Relaxed structures from a DFT study of CHNH2 adsorbed on Pt(111)

They can include metastable forms and reference structures, such as a clean host or a free molecule. Learned potentials proposed many of the starting structures, and made any amorphous part.

A slab (CH3NPt76), relaxed in rev-vdW-DF2 with the first 38 atoms held:
81
Lattice="12.1874 0 0 -6.0937 10.5546 0 0 0 25" pbc="T T F"
Pt 0 0 6
Pt 4.811 0.555 6
Pt 9.622 1.111 6
Pt 2.245 1.667 6
Pt 7.056 2.222 6
Pt -0.321 2.777 6
Pt 4.49 3.333 6
Pt 9.301 3.889 6
Pt 1.924 4.444 6
Pt 6.735 5 6
Pt -0.641 5.555 6
Pt 4.169 6.111 6
Pt -3.207 6.666 6
Pt 1.604 7.222 6
Pt 6.414 7.777 6
Pt -0.962 8.333 6
Pt 3.849 8.888 6
Pt -3.528 9.444 6
Pt 1.283 9.999 6
Pt 3.207 0.37 8.283
Pt 8.018 0.926 8.283
Pt 0.641 1.481 8.283
Pt 5.452 2.037 8.283
Pt 10.263 2.592 8.283
Pt 2.886 3.148 8.283
Pt 7.697 3.703 8.283
Pt 0.321 4.259 8.283
Pt 5.132 4.814 8.283
Pt -2.245 5.37 8.283
Pt 2.566 5.925 8.283
Pt 7.377 6.481 8.283
Pt 0 7.036 8.283
Pt 4.811 7.592 8.283
Pt -2.566 8.147 8.283
Pt 2.245 8.703 8.283
Pt -5.132 9.258 8.283
Pt -0.321 9.814 8.283
Pt 4.49 10.369 8.283
Pt 11.219 1.3 10.539
Pt 8.638 2.405 10.536
Pt 6.09 3.527 10.537
Pt -1.284 4.071 10.53
Pt 3.526 4.635 10.539
Pt 8.334 5.2 10.532
Pt 0.959 5.735 10.532
Pt 5.782 6.316 10.542
Pt -1.607 6.851 10.536
Pt 3.207 7.412 10.537
Pt 0.64 8.522 10.532
Pt 5.453 9.08 10.536
Pt 2.872 10.191 10.534
Pt 1.612 0.182 10.57
Pt 6.374 0.74 10.585
Pt 3.851 1.848 10.571
Pt 1.303 2.933 10.594
Pt -4.151 8.002 10.585
Pt -1.927 9.637 10.564
Pt 12.156 0.019 12.819
Pt 9.596 1.134 12.835
Pt 7.033 2.229 12.842
Pt -0.39 2.819 12.847
Pt 4.495 3.384 12.818
Pt 9.279 3.9 12.823
Pt 1.916 4.529 12.848
Pt 6.734 5.02 12.83
Pt -0.65 5.562 12.838
Pt 4.178 6.149 12.833
Pt -3.21 6.654 12.841
Pt 1.616 7.245 12.833
Pt 6.425 7.809 12.841
Pt -0.922 8.289 12.811
Pt 3.852 8.911 12.829
Pt 1.302 10.001 12.842
Pt 2.143 1.815 12.885
Pt 4.835 0.541 12.963
Pt -3.505 9.421 12.966
C -2.583 10.531 14.398
N 2.668 1.108 14.812
H -2.159 9.964 15.242
H 1.833 0.815 15.334
H 3.186 1.822 15.338

A slab (CH3NPt76), relaxed in rev-vdW-DF2 with the first 38 atoms held:
81
Lattice="12.1874 0 0 -6.0937 10.5546 0 0 0 25" pbc="T T F"
Pt 0 0 6
Pt 4.811 0.555 6
Pt 9.622 1.111 6
Pt 2.245 1.667 6
Pt 7.056 2.222 6
Pt -0.321 2.777 6
Pt 4.49 3.333 6
Pt 9.301 3.889 6
Pt 1.924 4.444 6
Pt 6.735 5 6
Pt -0.641 5.555 6
Pt 4.169 6.111 6
Pt -3.207 6.666 6
Pt 1.604 7.222 6
Pt 6.414 7.777 6
Pt -0.962 8.333 6
Pt 3.849 8.888 6
Pt -3.528 9.444 6
Pt 1.283 9.999 6
Pt 3.207 0.37 8.283
Pt 8.018 0.926 8.283
Pt 0.641 1.481 8.283
Pt 5.452 2.037 8.283
Pt 10.263 2.592 8.283
Pt 2.886 3.148 8.283
Pt 7.697 3.703 8.283
Pt 0.321 4.259 8.283
Pt 5.132 4.814 8.283
Pt -2.245 5.37 8.283
Pt 2.566 5.925 8.283
Pt 7.377 6.481 8.283
Pt 0 7.036 8.283
Pt 4.811 7.592 8.283
Pt -2.566 8.147 8.283
Pt 2.245 8.703 8.283
Pt -5.132 9.258 8.283
Pt -0.321 9.814 8.283
Pt 4.49 10.369 8.283
Pt 1.611 0.184 10.544
Pt 11.229 1.295 10.54
Pt 8.657 2.403 10.537
Pt 1.294 2.957 10.537
Pt 6.097 3.517 10.544
Pt -1.277 4.071 10.539
Pt 3.531 4.624 10.533
Pt 8.343 5.184 10.543
Pt 0.966 5.738 10.543
Pt 5.777 6.296 10.541
Pt -1.6 6.851 10.534
Pt 3.208 7.407 10.54
Pt -4.158 7.964 10.537
Pt 0.645 8.518 10.542
Pt 5.456 9.074 10.54
Pt 2.882 10.188 10.535
Pt 6.391 0.74 10.593
Pt 3.864 1.834 10.585
Pt -1.91 9.645 10.582
Pt 0.009 0.011 12.836
Pt 9.637 1.12 12.835
Pt 2.23 1.69 12.836
Pt 7.09 2.252 12.836
Pt -0.315 2.791 12.835
Pt 4.497 3.378 12.826
Pt 9.319 3.898 12.834
Pt 1.935 4.456 12.836
Pt 6.749 5.014 12.838
Pt -0.63 5.555 12.837
Pt 4.179 6.13 12.834
Pt -3.196 6.673 12.837
Pt 1.616 7.227 12.84
Pt 6.422 7.787 12.832
Pt -0.944 8.303 12.831
Pt 3.866 8.896 12.832
Pt -3.533 9.436 12.829
Pt 1.321 9.994 12.832
Pt 4.831 0.57 13.031
C 4.799 0.57 14.95
H -0.946 9.16 15.316
H 4.622 1.511 15.488
N -1.114 10.086 15.731
H -1.144 10.167 16.747

A slab (CH3NPt76), relaxed in rev-vdW-DF2 with the first 38 atoms held:
81
Lattice="12.1874 0 0 -6.0937 10.5546 0 0 0 25" pbc="T T F"
Pt 0 0 6
Pt 4.811 0.555 6
Pt 9.622 1.111 6
Pt 2.245 1.667 6
Pt 7.056 2.222 6
Pt -0.321 2.777 6
Pt 4.49 3.333 6
Pt 9.301 3.889 6
Pt 1.924 4.444 6
Pt 6.735 5 6
Pt -0.641 5.555 6
Pt 4.169 6.111 6
Pt -3.207 6.666 6
Pt 1.604 7.222 6
Pt 6.414 7.777 6
Pt -0.962 8.333 6
Pt 3.849 8.888 6
Pt -3.528 9.444 6
Pt 1.283 9.999 6
Pt 3.207 0.37 8.283
Pt 8.018 0.926 8.283
Pt 0.641 1.481 8.283
Pt 5.452 2.037 8.283
Pt 10.263 2.592 8.283
Pt 2.886 3.148 8.283
Pt 7.697 3.703 8.283
Pt 0.321 4.259 8.283
Pt 5.132 4.814 8.283
Pt -2.245 5.37 8.283
Pt 2.566 5.925 8.283
Pt 7.377 6.481 8.283
Pt 0 7.036 8.283
Pt 4.811 7.592 8.283
Pt -2.566 8.147 8.283
Pt 2.245 8.703 8.283
Pt -5.132 9.258 8.283
Pt -0.321 9.814 8.283
Pt 4.49 10.369 8.283
Pt 1.606 0.183 10.543
Pt 6.419 0.738 10.54
Pt 3.849 1.851 10.533
Pt 8.665 2.404 10.543
Pt 6.097 3.515 10.541
Pt 3.525 4.622 10.538
Pt 8.344 5.181 10.533
Pt 0.964 5.736 10.543
Pt 5.775 6.292 10.538
Pt -1.602 6.843 10.535
Pt 3.211 7.404 10.542
Pt -4.167 7.958 10.543
Pt 0.645 8.515 10.54
Pt 5.457 9.078 10.537
Pt -1.923 9.625 10.54
Pt 2.899 10.187 10.537
Pt 11.243 1.319 10.592
Pt 1.266 2.96 10.586
Pt -1.27 4.056 10.582
Pt 4.827 0.556 12.833
Pt 9.609 1.099 12.833
Pt 2.284 1.655 12.826
Pt 7.061 2.228 12.839
Pt 4.503 3.335 12.836
Pt 9.276 3.907 12.831
Pt 1.955 4.465 12.835
Pt 6.737 5.009 12.837
Pt -0.638 5.589 12.827
Pt 4.183 6.114 12.835
Pt -3.2 6.67 12.839
Pt 1.614 7.229 12.837
Pt 6.422 7.773 12.835
Pt -0.954 8.343 12.834
Pt 3.856 8.89 12.835
Pt -3.517 9.442 12.838
Pt 1.287 10.003 12.831
Pt 6.108 10.525 12.837
Pt -0.31 2.771 13.032
C -0.287 2.803 14.95
H -1.983 3.854 15.312
H 0.533 2.31 15.49
N -1.178 3.371 15.729
H -1.097 3.345 16.745

A slab (CH3NPt76), relaxed in rev-vdW-DF2 with the first 38 atoms held:
81
Lattice="12.1874 0 0 -6.0937 10.5546 0 0 0 25" pbc="T T F"
Pt 0 0 6
Pt 4.811 0.555 6
Pt 9.622 1.111 6
Pt 2.245 1.667 6
Pt 7.056 2.222 6
Pt -0.321 2.777 6
Pt 4.49 3.333 6
Pt 9.301 3.889 6
Pt 1.924 4.444 6
Pt 6.735 5 6
Pt -0.641 5.555 6
Pt 4.169 6.111 6
Pt -3.207 6.666 6
Pt 1.604 7.222 6
Pt 6.414 7.777 6
Pt -0.962 8.333 6
Pt 3.849 8.888 6
Pt -3.528 9.444 6
Pt 1.283 9.999 6
Pt 3.207 0.37 8.283
Pt 8.018 0.926 8.283
Pt 0.641 1.481 8.283
Pt 5.452 2.037 8.283
Pt 10.263 2.592 8.283
Pt 2.886 3.148 8.283
Pt 7.697 3.703 8.283
Pt 0.321 4.259 8.283
Pt 5.132 4.814 8.283
Pt -2.245 5.37 8.283
Pt 2.566 5.925 8.283
Pt 7.377 6.481 8.283
Pt 0 7.036 8.283
Pt 4.811 7.592 8.283
Pt -2.566 8.147 8.283
Pt 2.245 8.703 8.283
Pt -5.132 9.258 8.283
Pt -0.321 9.814 8.283
Pt 4.49 10.369 8.283
Pt 1.6 0.191 10.527
Pt 6.427 0.734 10.537
Pt 11.231 1.285 10.54
Pt 3.849 1.853 10.54
Pt 8.669 2.404 10.541
Pt 1.278 2.971 10.538
Pt 6.096 3.509 10.519
Pt -1.287 4.077 10.543
Pt 3.529 4.635 10.541
Pt 0.943 5.746 10.543
Pt 3.209 7.404 10.544
Pt 0.639 8.51 10.538
Pt -1.914 9.629 10.528
Pt 2.909 10.169 10.542
Pt 8.348 5.196 10.559
Pt 5.779 6.308 10.561
Pt -1.643 6.854 10.589
Pt -4.172 7.952 10.579
Pt 5.485 9.041 10.59
Pt 0.012 0.021 12.841
Pt 4.834 0.573 12.831
Pt 9.636 1.108 12.835
Pt 2.244 1.701 12.831
Pt 7.07 2.213 12.829
Pt -0.323 2.799 12.833
Pt 4.487 3.341 12.831
Pt 9.306 3.89 12.839
Pt 1.919 4.461 12.83
Pt 6.717 4.944 12.779
Pt -0.662 5.578 12.844
Pt 4.17 6.117 12.841
Pt 1.613 7.232 12.833
Pt -0.943 8.351 12.839
Pt 3.884 8.883 12.846
Pt -3.49 9.527 12.784
Pt 1.305 10.005 12.829
Pt -3.22 6.698 13.033
Pt 6.453 7.783 13.035
C 7.672 7.143 14.622
H 7.28 6.236 15.102
H -3.737 8.944 15.286
N -4.128 8.04 15.557
H -4.216 7.831 16.549
